Relaxed structures: Im-3m Fe(100) on Fm-3m Au(100)

1 cell of Fe(100) on 1 of Au(100), with [010] along [011]; the film is strained by +1.8% and +1.8% in the plane and −2.0% along its normal. The learned potential PET-MAD placed the film on the substrate, for up to three pairs of terminations. DFT then relaxed up to 6 Å on each side of the interface, with the rest of the substrate held and the rest of the film rigid, and the same atoms of each slab alone.

The interface (Au6Fe9), relaxed in r2SCAN+rVV10:
15
Lattice="2.9074 0 0 0 2.9074 0 0 0 38.4" pbc="T T F"
Au 1.456 1.448 7.548
Au 0.001 2.9 9.585
Au 1.46 1.457 11.653
Au 0.006 0.001 13.711
Au 1.459 1.453 15.787
Au 0.004 2.905 17.882
Fe 1.458 1.452 19.639
Fe 0.003 2.906 21.012
Fe 1.455 1.453 22.414
Fe 0.002 2.906 23.821
Fe 1.456 1.453 25.213
Fe 0.002 2.906 26.612
Fe 1.456 1.453 28.011
Fe 0.002 2.906 29.409
Fe 1.456 1.453 30.808

The strained slab of Im-3m Fe(100) alone (Fe9), relaxed in r2SCAN+rVV10:
9
Lattice="2.9074 0 0 0 2.9074 0 0 0 25.6" pbc="T T F"
Fe 1.455 1.452 7.272
Fe 0.001 2.906 8.582
Fe 1.455 1.452 10.005
Fe 0.001 2.906 11.405
Fe 1.455 1.452 12.8
Fe 0.001 2.906 14.199
Fe 1.455 1.452 15.597
Fe 0.001 2.906 16.996
Fe 1.455 1.452 18.395
